Relaxed point defects in HfGeO4 (I41/a)

Each is one defect in a periodic cell, named by the atoms that it adds and removes. Nearby atoms may have rearranged, and its site needn't be the most stable one. Unless it was free, the lattice is the bulk crystal's, which may come from another functional.

Pd in place of one Ge atom (Ge15Hf16O64Pd, charge -3, atomic moments summing to 1 μB), loosely relaxed in r2SCAN:
96
Lattice="-9.7084 0 0 0 -9.7084 0 -4.8542 -4.8542 10.5205" pbc="T T T"
O -6.014 -6.937 0.409
O -3.696 -0.362 0.41
O -1.142 -6.937 0.457
O -8.626 -5.258 0.474
O -3.782 -5.228 0.45
O -5.924 -2.064 0.461
O -1.089 -2.068 0.465
O -8.58 -0.377 0.46
Hf -9.715 -8.509 1.332
Hf -4.857 -8.505 1.282
Ge -7.299 -6.102 1.32
Ge -2.455 -6.062 1.296
Hf -9.707 -3.668 1.311
Hf -4.863 -3.649 1.304
Ge -7.259 -1.243 1.297
Ge -2.413 -1.213 1.309
O -6.426 -9.638 2.171
O -1.56 -9.625 2.189
O -8.147 -7.43 2.152
O -3.276 -7.385 2.166
O -6.437 -4.808 2.203
O -1.606 -4.749 2.155
O -8.121 -2.553 2.163
O -3.285 -2.516 2.162
O -3.988 -9.628 3.017
O -5.728 -7.378 3
O -4.004 -4.747 3.045
O -8.86 -9.639 3.087
O -10.558 -7.372 3.102
O -8.905 -4.765 3.089
O -5.712 -2.554 3.063
O -10.562 -2.539 3.065
Ge -4.789 -10.964 3.897
Ge -4.944 -6.033 3.876
Hf -2.411 -3.679 3.946
Ge -9.747 -10.927 3.95
Hf -7.238 -8.562 3.971
Hf -2.489 -8.436 3.981
Ge -9.647 -6.134 4.041
Hf -7.315 -3.642 3.954
O -8.085 -6.757 4.655
O -8.412 -11.763 4.793
O -3.517 -11.834 4.761
O -11.072 -10.096 4.797
O -6.044 -10.107 4.778
O -3.695 -6.886 4.759
O -11.017 -5.255 4.815
O -6.108 -5.101 4.818
O -3.625 -9.446 5.679
O -8.014 -9.325 5.701
O -6.085 -7.589 5.688
O -8.425 -4.491 5.701
O -3.533 -4.464 5.711
O -10.991 -2.797 5.689
O -6.187 -2.788 5.712
O -11.553 -7.673 5.757
Pd -9.732 -8.344 5.978
Hf -12.092 -10.911 6.62
Hf -7.281 -10.893 6.565
Ge -4.846 -8.507 6.558
Hf -12.17 -6.057 6.582
Hf -7.288 -6.083 6.602
Ge -9.709 -3.641 6.609
Ge -4.871 -3.641 6.56
O -8.861 -12.024 7.432
O -4.032 -12.028 7.429
O -10.582 -4.94 7.449
O -5.724 -9.774 7.473
O -4.014 -7.214 7.477
O -8.783 -7.01 7.475
O -5.686 -4.958 7.452
O -10.686 -9.929 7.577
O -11.304 -12.155 8.326
O -8.124 -4.841 8.324
O -6.41 -12.045 8.368
O -8.119 -9.872 8.361
O -13.048 -9.809 8.357
O -6.412 -7.183 8.366
O -11.307 -7.109 8.378
O -13.024 -4.958 8.373
Hf -9.784 -10.885 9.133
Ge -12.102 -8.501 9.118
Ge -7.297 -8.521 9.143
Hf -9.644 -6.102 9.123
Ge -12.146 -13.4 9.25
Hf -4.867 -10.93 9.203
Hf -4.843 -6.097 9.214
Ge -7.273 -13.316 9.258
O -10.818 -14.237 10.091
O -5.965 -14.215 10.092
O -13.471 -12.518 10.072
O -8.609 -12.481 10.089
O -5.995 -9.353 10.076
O -10.875 -9.337 10.116
O -13.415 -7.674 10.07
O -8.572 -7.674 10.068

Pd in place of one Ge atom (Ge15Hf16O64Pd, charge -1, atomic moments summing to 1 μB), loosely relaxed in r2SCAN:
96
Lattice="-9.7084 0 0 0 -9.7084 0 -4.8542 -4.8542 10.5205" pbc="T T T"
O -5.995 -6.928 0.421
O -3.759 -5.218 0.449
O -5.952 -2.067 0.449
O -3.716 -0.357 0.421
O -1.119 -6.924 0.458
O -8.607 -5.225 0.457
O -1.104 -2.061 0.457
O -8.592 -0.362 0.459
Hf -9.709 -8.497 1.333
Hf -4.856 -8.497 1.282
Ge -7.292 -6.085 1.308
Ge -2.439 -6.061 1.294
Hf -9.71 -3.643 1.301
Hf -4.856 -3.643 1.294
Ge -7.272 -1.225 1.295
Ge -2.419 -1.2 1.308
O -6.426 -9.627 2.173
O -1.562 -9.622 2.204
O -8.149 -7.372 2.204
O -3.286 -7.367 2.173
O -6.43 -4.773 2.166
O -1.578 -4.764 2.179
O -8.132 -2.523 2.178
O -3.281 -2.513 2.165
O -3.993 -9.607 3.03
O -5.718 -7.386 3.03
O -8.836 -9.616 3.101
O -10.585 -7.378 3.1
O -8.855 -4.764 3.074
O -4.019 -4.74 3.067
O -10.565 -2.522 3.073
O -5.691 -2.545 3.066
Ge -9.693 -10.941 3.934
Ge -4.793 -10.948 3.897
Ge -9.727 -6.053 3.934
Ge -4.918 -6.046 3.898
Hf -7.276 -3.641 3.943
Hf -2.435 -3.644 3.943
Hf -7.221 -8.558 3.959
Hf -2.49 -8.435 3.959
O -8.391 -11.791 4.808
O -3.46 -11.74 4.762
O -6.066 -10.11 4.791
O -10.907 -9.97 4.843
O -8.514 -7.025 4.845
O -3.645 -6.884 4.792
O -6.251 -5.255 4.763
O -11.029 -5.202 4.809
O -3.574 -9.375 5.685
O -6.137 -7.619 5.685
O -8.427 -4.523 5.683
O -3.572 -4.451 5.697
O -10.991 -2.761 5.682
O -6.138 -2.834 5.697
O -8.046 -9.388 5.762
O -11.373 -7.605 5.761
Pd -9.709 -8.497 6.12
Hf -7.229 -10.969 6.597
Hf -12.105 -10.9 6.6
Ge -4.855 -8.497 6.561
Hf -7.314 -6.094 6.601
Hf -12.19 -6.024 6.598
Ge -9.709 -3.643 6.566
Ge -4.855 -3.643 6.639
O -8.826 -12.076 7.443
O -4 -12.012 7.445
O -10.575 -9.887 7.44
O -8.843 -7.107 7.441
O -5.709 -4.983 7.444
O -10.593 -4.917 7.443
O -5.684 -9.803 7.463
O -4.027 -7.192 7.463
O -11.289 -12.072 8.329
O -6.372 -12.092 8.349
O -12.986 -9.799 8.347
O -6.432 -7.195 8.347
O -8.129 -4.92 8.329
O -8.085 -9.894 8.37
O -11.335 -7.098 8.371
O -13.047 -4.901 8.35
Hf -9.733 -10.894 9.147
Hf -9.686 -6.099 9.146
Ge -12.132 -13.354 9.229
Ge -7.286 -13.347 9.229
Hf -4.844 -10.911 9.215
Ge -12.121 -8.472 9.165
Ge -7.299 -8.521 9.166
Hf -4.866 -6.082 9.215
O -10.826 -14.221 10.075
O -5.978 -14.211 10.094
O -13.441 -12.491 10.094
O -8.592 -12.48 10.074
O -10.835 -9.331 10.059
O -5.983 -9.343 10.079
O -8.584 -7.661 10.06
O -13.437 -7.65 10.079

Pd in place of one Ge atom (Ge15Hf16O64Pd, charge +1, atomic moments summing to 0.9 μB), loosely relaxed in r2SCAN:
96
Lattice="-9.7084 0 0 0 -9.7084 0 -4.8542 -4.8542 10.5205" pbc="T T T"
O -1.132 -6.927 0.447
O -8.581 -5.205 0.422
O -3.714 -5.201 0.399
O -5.991 -2.079 0.4
O -1.125 -2.078 0.422
O -8.574 -0.356 0.447
O -5.992 -6.932 0.455
O -3.714 -0.349 0.454
Hf -9.707 -8.495 1.327
Hf -4.853 -8.495 1.347
Ge -7.29 -6.058 1.324
Ge -2.441 -6.066 1.315
Hf -9.707 -3.641 1.316
Hf -4.853 -3.641 1.297
Ge -7.265 -1.216 1.315
Ge -2.415 -1.223 1.324
O -6.423 -9.622 2.198
O -1.567 -9.618 2.178
O -8.139 -7.372 2.177
O -3.283 -7.368 2.198
O -1.567 -4.761 2.17
O -6.43 -4.747 2.17
O -8.139 -2.521 2.169
O -3.277 -2.535 2.17
O -3.982 -4.779 3.043
O -5.724 -2.504 3.043
O -8.865 -9.596 3.096
O -3.995 -9.621 3.08
O -10.549 -7.394 3.096
O -5.712 -7.369 3.08
O -8.86 -4.757 3.06
O -10.555 -2.524 3.059
Ge -9.732 -10.906 3.945
Ge -4.886 -10.912 3.933
Ge -9.683 -6.083 3.945
Ge -4.821 -6.079 3.933
Hf -2.409 -3.666 3.921
Hf -7.298 -3.615 3.92
Hf -7.301 -8.463 3.961
Hf -2.405 -8.526 3.962
O -3.625 -11.846 4.802
O -8.402 -11.73 4.805
O -11.104 -10.142 4.777
O -6.18 -10.046 4.821
O -3.527 -6.945 4.822
O -8.312 -6.849 4.777
O -11.013 -5.26 4.805
O -6.083 -5.145 4.802
O -3.572 -9.383 5.698
O -6.137 -7.61 5.699
O -3.51 -4.515 5.693
O -8.389 -4.438 5.69
O -11.027 -2.843 5.689
O -6.198 -2.768 5.694
O -8.435 -9.311 5.771
O -10.985 -7.681 5.771
Hf -12.218 -11.018 6.52
Hf -7.199 -5.973 6.52
Ge -4.854 -3.642 6.474
Hf -7.298 -10.901 6.552
Ge -4.854 -8.496 6.57
Hf -12.117 -6.09 6.551
Ge -9.708 -3.641 6.596
Pd -9.707 -8.496 7.04
O -4.061 -12.08 7.445
O -8.881 -12.002 7.449
O -10.62 -10.12 7.379
O -8.796 -6.869 7.378
O -10.535 -4.987 7.449
O -5.648 -4.912 7.445
O -5.749 -9.769 7.457
O -3.958 -7.222 7.457
O -11.307 -12.154 8.335
O -12.985 -9.842 8.317
O -8.329 -9.569 8.263
O -11.087 -7.42 8.263
O -6.431 -7.148 8.318
O -8.109 -4.836 8.336
O -6.516 -11.928 8.371
O -12.901 -5.063 8.37
Hf -9.776 -11.004 9.235
Hf -4.862 -10.936 9.194
Ge -12.155 -8.552 9.227
Ge -7.261 -8.437 9.229
Hf -4.845 -6.055 9.194
Hf -9.64 -5.986 9.234
Ge -12.163 -13.407 9.254
Ge -7.253 -13.293 9.256
O -10.812 -14.204 10.11
O -5.947 -14.187 10.071
O -13.468 -12.513 10.071
O -8.602 -12.493 10.111
O -10.827 -9.39 10.064
O -5.988 -9.354 10.051
O -13.427 -7.635 10.051
O -8.59 -7.599 10.064

In in place of one Ge atom (Ge15Hf16InO64, charge -1), loosely relaxed in r2SCAN:
96
Lattice="-9.7084 0 0 0 -9.7084 0 -4.8542 -4.8542 10.5205" pbc="T T T"
O -5.995 -6.929 0.439
O -1.143 -6.928 0.444
O -3.749 -5.214 0.435
O -5.957 -2.067 0.435
O -8.565 -0.355 0.444
O -3.712 -0.353 0.438
O -8.613 -5.229 0.466
O -1.094 -2.054 0.466
Hf -9.707 -8.496 1.329
Hf -4.854 -8.495 1.314
Ge -7.295 -6.081 1.322
Ge -2.44 -6.053 1.307
Hf -9.707 -3.641 1.314
Hf -4.854 -3.641 1.299
Ge -7.268 -1.229 1.307
Ge -2.411 -1.201 1.322
O -6.419 -9.637 2.19
O -1.573 -9.599 2.193
O -8.134 -7.392 2.193
O -3.287 -7.354 2.19
O -6.421 -4.784 2.185
O -1.586 -4.736 2.163
O -8.12 -2.547 2.162
O -3.285 -2.499 2.183
O -3.985 -9.605 3.049
O -5.722 -7.385 3.05
O -8.854 -9.632 3.054
O -10.562 -7.359 3.054
O -8.857 -4.781 3.079
O -4.003 -4.742 3.06
O -10.558 -2.502 3.078
O -5.703 -2.54 3.06
Ge -4.812 -10.94 3.893
Ge -4.894 -6.05 3.893
Hf -7.29 -3.653 3.935
Hf -2.417 -3.629 3.936
Ge -9.701 -10.912 3.971
Hf -7.266 -8.548 3.961
Hf -2.441 -8.443 3.961
Ge -9.714 -6.079 3.97
O -8.398 -11.82 4.787
O -3.522 -11.774 4.791
O -6.067 -10.089 4.801
O -10.976 -10.022 4.846
O -8.44 -6.969 4.847
O -3.64 -6.901 4.802
O -11.017 -5.172 4.787
O -6.185 -5.217 4.791
O -8.229 -9.453 5.607
O -11.188 -7.538 5.607
O -3.535 -9.354 5.716
O -6.173 -7.638 5.716
O -8.409 -4.504 5.704
O -3.542 -4.466 5.698
O -11.005 -2.778 5.703
O -6.163 -2.816 5.698
Hf -7.254 -10.936 6.546
Hf -12.161 -6.055 6.546
Hf -12.149 -10.948 6.603
In -9.707 -8.495 6.577
Ge -4.854 -8.496 6.56
Hf -7.266 -6.042 6.604
Ge -9.707 -3.64 6.59
Ge -4.852 -3.641 6.574
O -8.849 -12.029 7.433
O -5.717 -9.794 7.445
O -3.99 -7.197 7.445
O -10.567 -4.959 7.433
O -4.028 -12.039 7.451
O -10.665 -9.976 7.541
O -8.751 -7.012 7.54
O -5.678 -4.951 7.451
O -11.302 -12.135 8.348
O -8.184 -9.76 8.301
O -11.233 -7.228 8.302
O -8.114 -4.852 8.347
O -6.431 -12.017 8.359
O -13.032 -9.804 8.361
O -6.384 -7.186 8.362
O -12.985 -4.974 8.358
Hf -9.761 -10.936 9.188
Hf -4.865 -10.913 9.213
Ge -12.124 -8.502 9.178
Ge -7.292 -8.489 9.179
Hf -9.655 -6.053 9.188
Hf -4.841 -6.078 9.213
Ge -12.152 -13.391 9.256
Ge -7.263 -13.307 9.257
O -10.817 -14.217 10.1
O -5.954 -14.199 10.089
O -13.462 -12.501 10.088
O -8.599 -12.481 10.1
O -10.845 -9.349 10.094
O -5.993 -9.346 10.071
O -13.423 -7.645 10.07
O -8.572 -7.64 10.094

In in place of one Ge atom (Ge15Hf16InO64, charge +1, atomic moments summing to 1.7 μB), loosely relaxed in r2SCAN:
96
Lattice="-9.7084 0 0 0 -9.7084 0 -4.8542 -4.8542 10.5205" pbc="T T T"
O -5.999 -6.932 0.434
O -1.142 -6.933 0.444
O -3.734 -5.209 0.427
O -5.971 -2.075 0.427
O -8.563 -0.352 0.442
O -3.704 -0.352 0.433
O -8.603 -5.222 0.455
O -1.102 -2.061 0.456
Hf -9.705 -8.498 1.329
Hf -4.853 -8.497 1.316
Ge -7.294 -6.077 1.32
Ge -2.434 -6.055 1.31
Hf -9.707 -3.641 1.315
Hf -4.85 -3.641 1.3
Ge -7.271 -1.227 1.309
Ge -2.41 -1.206 1.322
O -6.416 -9.643 2.198
O -1.566 -9.612 2.203
O -8.139 -7.38 2.201
O -3.289 -7.351 2.195
O -6.416 -4.784 2.184
O -1.577 -4.747 2.175
O -8.127 -2.538 2.171
O -3.288 -2.499 2.186
O -3.986 -9.606 3.043
O -5.721 -7.383 3.042
O -8.851 -9.622 3.062
O -10.566 -7.367 3.066
O -8.855 -4.769 3.077
O -4.001 -4.742 3.057
O -10.56 -2.51 3.078
O -5.704 -2.538 3.055
Ge -9.708 -10.913 3.948
Ge -4.812 -10.943 3.88
Hf -7.255 -8.533 3.932
Hf -2.456 -8.457 3.93
Ge -9.704 -6.074 3.946
Ge -4.895 -6.046 3.881
Hf -7.285 -3.642 3.925
Hf -2.42 -3.639 3.927
O -8.386 -11.774 4.8
O -3.517 -11.766 4.789
O -6.038 -10.072 4.82
O -3.666 -6.915 4.817
O -11.029 -5.224 4.802
O -6.19 -5.222 4.789
O -10.959 -10.024 4.866
O -8.456 -6.966 4.861
O -8.213 -9.438 5.607
O -11.211 -7.56 5.614
O -3.508 -9.341 5.716
O -6.199 -7.647 5.714
O -8.416 -4.477 5.695
O -3.544 -4.462 5.694
O -11.002 -2.809 5.697
O -6.164 -2.818 5.694
Ge -4.855 -8.492 6.539
Hf -12.165 -10.993 6.586
Hf -7.216 -10.94 6.554
In -9.702 -8.494 6.583
Hf -12.203 -6.045 6.56
Hf -7.252 -6.005 6.588
Ge -9.709 -3.644 6.613
Ge -4.855 -3.641 6.572
O -8.866 -11.996 7.431
O -10.558 -4.988 7.435
O -4.034 -12.041 7.454
O -10.653 -10.002 7.541
O -5.69 -9.786 7.453
O -4.015 -7.202 7.453
O -8.768 -6.979 7.532
O -5.676 -4.947 7.455
O -11.283 -12.168 8.33
O -12.982 -9.815 8.347
O -8.19 -9.738 8.283
O -11.228 -7.251 8.285
O -6.428 -7.175 8.349
O -8.135 -4.815 8.327
O -6.443 -12.007 8.359
O -12.978 -4.98 8.359
Hf -9.746 -10.953 9.226
Hf -4.855 -10.917 9.223
Ge -12.128 -8.491 9.203
Ge -7.288 -8.497 9.202
Hf -4.852 -6.075 9.221
Hf -9.667 -6.042 9.219
Ge -12.156 -13.394 9.269
Ge -7.258 -13.306 9.27
O -10.818 -14.218 10.108
O -5.954 -14.201 10.092
O -13.46 -12.498 10.09
O -8.596 -12.483 10.108
O -10.835 -9.354 10.083
O -5.984 -9.349 10.071
O -13.433 -7.643 10.071
O -8.582 -7.64 10.084

In in place of one Ge atom (Ge15Hf16InO64, charge +3, atomic moments summing to 1.7 μB), loosely relaxed in r2SCAN:
96
Lattice="-9.7084 0 0 0 -9.7084 0 -4.8542 -4.8542 10.5205" pbc="T T T"
O -1.117 -6.942 0.441
O -8.623 -5.222 0.432
O -3.734 -5.225 0.439
O -1.24 -2.152 0.389
O -6.037 -2.106 0.384
O -3.741 -0.4 0.429
O -6.005 -6.987 0.457
O -8.625 -0.397 0.459
Hf -4.857 -8.553 1.319
Hf -9.716 -8.508 1.327
Ge -7.309 -6.076 1.287
Ge -2.422 -6.087 1.304
Hf -9.718 -3.657 1.312
Hf -4.892 -3.661 1.308
Ge -7.307 -1.255 1.297
Ge -2.447 -1.218 1.347
O -6.439 -9.676 2.171
O -1.564 -9.66 2.24
O -8.162 -7.371 2.184
O -3.305 -7.36 2.204
O -6.413 -4.854 2.239
O -1.577 -4.777 2.181
O -8.148 -2.563 2.172
O -3.32 -2.527 2.19
O -3.988 -9.654 3.011
O -5.725 -7.432 3.032
O -5.731 -2.564 3.038
O -8.873 -9.617 3.103
O -10.594 -7.402 3.074
O -8.876 -4.764 3.059
O -4.017 -4.749 3.052
O -10.59 -2.497 3.074
Ge -4.951 -6.042 3.831
Ge -4.828 -10.977 3.852
Hf -7.245 -8.549 3.871
Hf -2.522 -8.442 3.908
Ge -9.737 -6.069 3.893
Hf -7.312 -3.657 3.924
Hf -2.427 -3.68 3.914
Ge -9.733 -10.925 3.961
O -3.51 -11.768 4.778
O -8.382 -11.739 4.815
O -6.032 -10.094 4.795
O -8.521 -6.991 4.846
O -3.779 -6.943 4.821
O -11.053 -5.257 4.798
O -6.228 -5.261 4.804
O -10.87 -9.998 5.029
O -11.382 -7.599 5.635
O -8.1 -9.397 5.655
O -3.553 -9.374 5.662
O -6.263 -7.69 5.715
O -8.433 -4.456 5.683
O -3.557 -4.467 5.673
O -11.007 -2.806 5.694
O -6.145 -2.845 5.663
In -9.696 -8.34 6.315
Hf -12.253 -11.032 6.5
Hf -7.158 -11.002 6.543
Ge -4.848 -8.486 6.526
Hf -12.227 -6.021 6.566
Hf -7.282 -5.955 6.6
Ge -4.859 -3.67 6.563
Ge -9.689 -3.603 6.627
O -4.032 -12.054 7.421
O -4.058 -7.168 7.434
O -10.586 -4.936 7.433
O -8.858 -11.957 7.452
O -5.655 -9.795 7.452
O -8.809 -6.928 7.491
O -5.703 -4.92 7.48
O -9.504 -9.469 8.093
O -12.809 -9.814 8.249
O -11.271 -12.015 8.296
O -8.055 -9.724 8.278
O -11.255 -7.244 8.284
O -6.448 -7.127 8.325
O -12.989 -4.932 8.339
O -8.156 -4.793 8.319
O -6.412 -11.997 8.362
Ge -12.129 -13.331 9.198
Ge -7.225 -13.317 9.246
Hf -4.81 -10.898 9.195
Ge -12.111 -8.478 9.249
Hf -4.839 -6.05 9.214
Hf -9.704 -6.039 9.194
Ge -7.219 -8.346 9.346
Hf -9.729 -11.056 9.385
O -13.493 -7.675 10.044
O -10.825 -14.185 10.058
O -5.967 -14.223 10.111
O -13.434 -12.488 10.061
O -5.996 -9.391 10.068
O -8.679 -7.68 10.059
O -8.536 -12.514 10.159
O -10.943 -9.447 10.191

In in place of one Ge atom (Ge15Hf16InO64, atomic moments summing to 0.9 μB), relaxed in r2SCAN:
96
Lattice="-9.7084 0 0 0 -9.7084 0 -4.8542 -4.8542 10.5205" pbc="T T T"
O -5.999 -6.933 0.436
O -1.145 -6.933 0.442
O -3.745 -5.216 0.431
O -5.965 -2.074 0.432
O -8.564 -0.356 0.443
O -3.708 -0.355 0.436
O -8.61 -5.229 0.46
O -1.099 -2.06 0.462
Hf -9.708 -8.499 1.33
Hf -4.853 -8.499 1.316
Ge -7.297 -6.082 1.322
Ge -2.438 -6.058 1.309
Hf -9.709 -3.645 1.316
Hf -4.853 -3.644 1.299
Ge -7.271 -1.231 1.31
Ge -2.411 -1.207 1.323
O -6.417 -9.644 2.194
O -1.57 -9.608 2.2
O -8.136 -7.392 2.195
O -3.288 -7.356 2.193
O -6.421 -4.785 2.182
O -1.586 -4.743 2.167
O -8.126 -2.545 2.167
O -3.29 -2.501 2.185
O -3.986 -9.607 3.048
O -5.722 -7.386 3.047
O -8.852 -9.631 3.057
O -10.564 -7.364 3.058
O -8.858 -4.78 3.077
O -4.005 -4.744 3.058
O -10.562 -2.51 3.078
O -5.706 -2.542 3.058
Ge -4.814 -10.942 3.886
Hf -7.261 -8.543 3.946
Ge -4.895 -6.052 3.888
Hf -7.29 -3.651 3.928
Hf -2.421 -3.636 3.931
Ge -9.707 -10.915 3.957
Hf -2.446 -8.451 3.951
Ge -9.714 -6.08 3.962
O -8.398 -11.802 4.795
O -3.524 -11.775 4.79
O -6.06 -10.088 4.808
O -3.65 -6.909 4.809
O -11.022 -5.191 4.795
O -6.188 -5.223 4.79
O -10.969 -10.028 4.856
O -8.445 -6.967 4.852
O -8.226 -9.448 5.606
O -11.194 -7.551 5.611
O -3.527 -9.353 5.715
O -6.185 -7.647 5.715
O -8.414 -4.493 5.7
O -3.545 -4.468 5.695
O -11.009 -2.795 5.702
O -6.168 -2.822 5.696
Hf -7.235 -10.939 6.548
Hf -12.179 -6.059 6.549
Hf -12.165 -10.972 6.591
In -9.708 -8.496 6.583
Ge -4.855 -8.498 6.551
Hf -7.259 -6.028 6.596
Ge -9.712 -3.645 6.598
Ge -4.856 -3.646 6.57
O -8.862 -12.015 7.431
O -5.707 -9.792 7.45
O -4.002 -7.205 7.45
O -10.563 -4.977 7.435
O -4.036 -12.044 7.452
O -10.659 -9.998 7.537
O -8.762 -6.997 7.535
O -5.678 -4.953 7.453
O -11.296 -12.156 8.339
O -8.191 -9.751 8.293
O -11.23 -7.243 8.297
O -8.126 -4.836 8.336
O -6.441 -12.015 8.359
O -13.008 -9.814 8.354
O -6.407 -7.182 8.357
O -12.981 -4.981 8.358
Hf -9.755 -10.949 9.21
Hf -4.864 -10.919 9.218
Ge -12.13 -8.498 9.191
Ge -7.291 -8.496 9.19
Hf -9.663 -6.051 9.205
Hf -4.846 -6.079 9.218
Ge -12.156 -13.397 9.263
Ge -7.262 -13.311 9.265
O -10.818 -14.22 10.104
O -5.955 -14.203 10.091
O -13.464 -12.503 10.088
O -8.6 -12.485 10.103
O -10.841 -9.355 10.085
O -5.99 -9.35 10.071
O -13.431 -7.648 10.072
O -8.578 -7.643 10.089

In in place of one Ge atom (Ge15Hf16InO64, charge +2, atomic moments summing to 2.6 μB), loosely relaxed in r2SCAN:
96
Lattice="-9.7084 0 0 0 -9.7084 0 -4.8542 -4.8542 10.5205" pbc="T T T"
O -6.002 -6.931 0.433
O -1.139 -6.933 0.444
O -3.725 -5.205 0.421
O -5.98 -2.078 0.421
O -1.108 -2.065 0.447
O -8.564 -0.351 0.44
O -3.703 -0.351 0.434
O -8.598 -5.217 0.451
Hf -9.705 -8.497 1.329
Hf -4.852 -8.495 1.318
Ge -7.294 -6.074 1.32
Ge -2.43 -6.056 1.31
Hf -9.707 -3.641 1.315
Hf -4.852 -3.641 1.3
Ge -7.274 -1.226 1.311
Ge -2.409 -1.208 1.322
O -6.415 -9.646 2.201
O -1.562 -9.619 2.207
O -8.141 -7.371 2.208
O -3.288 -7.347 2.197
O -6.416 -4.78 2.184
O -1.573 -4.752 2.18
O -8.131 -2.533 2.176
O -3.288 -2.501 2.183
O -3.987 -9.606 3.04
O -5.72 -7.38 3.04
O -8.849 -9.617 3.066
O -10.565 -7.373 3.071
O -8.853 -4.766 3.077
O -4.001 -4.742 3.055
O -10.562 -2.513 3.077
O -5.706 -2.535 3.053
Ge -9.712 -10.915 3.938
Ge -4.812 -10.944 3.874
Hf -7.25 -8.526 3.915
Hf -2.46 -8.463 3.911
Ge -9.702 -6.072 3.937
Ge -4.894 -6.044 3.875
Hf -7.286 -3.635 3.918
Hf -2.419 -3.643 3.92
O -3.513 -11.761 4.788
O -8.38 -11.75 4.805
O -6.02 -10.061 4.83
O -3.682 -6.925 4.828
O -11.035 -5.247 4.811
O -6.193 -5.226 4.787
O -10.945 -10.02 4.879
O -8.47 -6.968 4.878
O -8.202 -9.433 5.604
O -11.222 -7.566 5.613
O -3.491 -9.335 5.716
O -6.216 -7.65 5.716
O -8.419 -4.463 5.688
O -3.545 -4.46 5.691
O -10.998 -2.823 5.692
O -6.162 -2.821 5.69
Ge -4.857 -8.496 6.527
Hf -12.168 -11.015 6.58
Hf -7.195 -10.948 6.562
In -9.707 -8.503 6.586
Hf -12.226 -6.042 6.567
Hf -7.242 -5.973 6.574
Ge -9.705 -3.64 6.622
Ge -4.853 -3.639 6.571
O -8.871 -11.978 7.429
O -10.541 -5.012 7.432
O -4.034 -12.044 7.457
O -10.651 -10.017 7.544
O -5.679 -9.783 7.458
O -4.035 -7.207 7.457
O -8.775 -6.969 7.538
O -5.671 -4.947 7.455
O -11.273 -12.192 8.32
O -12.958 -9.822 8.342
O -8.194 -9.725 8.268
O -11.225 -7.261 8.274
O -6.47 -7.169 8.337
O -8.141 -4.803 8.32
O -6.446 -12.003 8.361
O -12.969 -4.988 8.36
Hf -9.741 -10.962 9.24
Hf -4.85 -10.919 9.228
Ge -12.127 -8.489 9.214
Ge -7.29 -8.507 9.216
Hf -4.857 -6.072 9.227
Hf -9.676 -6.028 9.247
Ge -12.16 -13.396 9.276
Ge -7.256 -13.305 9.274
O -10.82 -14.215 10.114
O -5.956 -14.202 10.093
O -13.458 -12.497 10.094
O -8.594 -12.483 10.112
O -10.827 -9.355 10.078
O -5.979 -9.349 10.071
O -13.438 -7.642 10.068
O -8.59 -7.638 10.075

V in place of one Hf atom (Ge16Hf15O64V, charge -3, atomic moments summing to 1.9 μB), loosely relaxed in r2SCAN:
96
Lattice="-9.7084 0 0 0 -9.7084 0 -4.8542 -4.8542 10.5205" pbc="T T T"
O -5.775 -6.971 0.345
O -8.669 -5.057 0.326
O -1.076 -6.95 0.425
O -3.703 -5.193 0.447
O -6.003 -2.049 0.443
O -3.77 -0.388 0.449
O -8.601 -0.284 0.391
O -1.107 -2.065 0.451
Hf -4.857 -8.488 1.273
Ge -7.321 -6.109 1.331
Ge -2.391 -6.115 1.265
Hf -9.715 -3.637 1.286
Hf -4.849 -3.613 1.334
Ge -7.341 -1.161 1.281
Ge -2.416 -1.197 1.291
V -9.771 -8.536 1.585
O -6.475 -9.553 2.137
O -3.332 -7.357 2.169
O -1.554 -4.793 2.169
O -6.344 -4.574 2.236
O -8.14 -2.504 2.158
O -3.244 -2.529 2.17
O -1.631 -9.665 2.274
O -8.419 -7.461 2.418
O -8.855 -9.737 3.098
O -4.048 -9.585 3.102
O -10.72 -7.362 3.108
O -5.758 -7.379 3.064
O -3.976 -4.753 3.095
O -8.831 -4.731 3.062
O -10.557 -2.57 3.105
O -5.676 -2.426 3.08
Ge -9.662 -6.121 3.821
Hf -7.353 -8.5 3.92
Hf -2.462 -8.522 3.943
Ge -4.869 -6.077 3.891
Hf -2.394 -3.683 3.929
Hf -7.225 -3.627 3.891
Ge -9.732 -10.978 3.983
Ge -4.835 -10.892 4.008
O -8.388 -11.794 4.838
O -3.503 -11.778 4.812
O -6.187 -10.065 4.829
O -3.577 -6.925 4.801
O -10.962 -5.244 4.779
O -6.144 -5.222 4.81
O -11.022 -10.086 4.853
O -8.434 -6.912 4.873
O -3.585 -9.371 5.7
O -8.411 -9.349 5.708
O -11.063 -7.686 5.739
O -6.185 -7.648 5.709
O -8.342 -4.475 5.707
O -3.51 -4.487 5.709
O -10.985 -2.802 5.698
O -6.111 -2.774 5.679
Hf -12.113 -10.928 6.589
Hf -7.267 -10.924 6.573
Ge -9.72 -8.505 6.582
Ge -4.864 -8.477 6.581
Hf -12.123 -6.075 6.555
Hf -7.286 -6.068 6.564
Ge -9.676 -3.659 6.561
Ge -4.824 -3.632 6.572
O -8.832 -12.057 7.439
O -3.984 -12.023 7.427
O -10.538 -9.83 7.446
O -5.7 -9.794 7.446
O -8.857 -7.206 7.448
O -4.01 -7.15 7.411
O -10.54 -4.984 7.399
O -5.706 -4.924 7.432
O -11.245 -12.069 8.286
O -6.396 -12.05 8.29
O -12.97 -9.773 8.302
O -8.125 -9.807 8.312
O -11.291 -7.202 8.34
O -6.423 -7.171 8.326
O -8.152 -4.954 8.303
O -12.978 -4.91 8.309
Ge -7.234 -13.367 9.16
Ge -12.134 -13.322 9.224
Hf -9.689 -10.959 9.23
Ge -7.299 -8.482 9.177
Hf -9.721 -6.076 9.197
Hf -4.845 -6.006 9.227
Hf -4.831 -10.912 9.259
Ge -12.144 -8.505 9.257
O -10.811 -14.217 10.022
O -13.438 -7.567 10.047
O -8.593 -7.62 10.044
O -6.054 -14.293 10.066
O -8.489 -12.504 10.052
O -13.334 -12.362 10.056
O -10.797 -9.342 10.067
O -6.03 -9.331 10.064
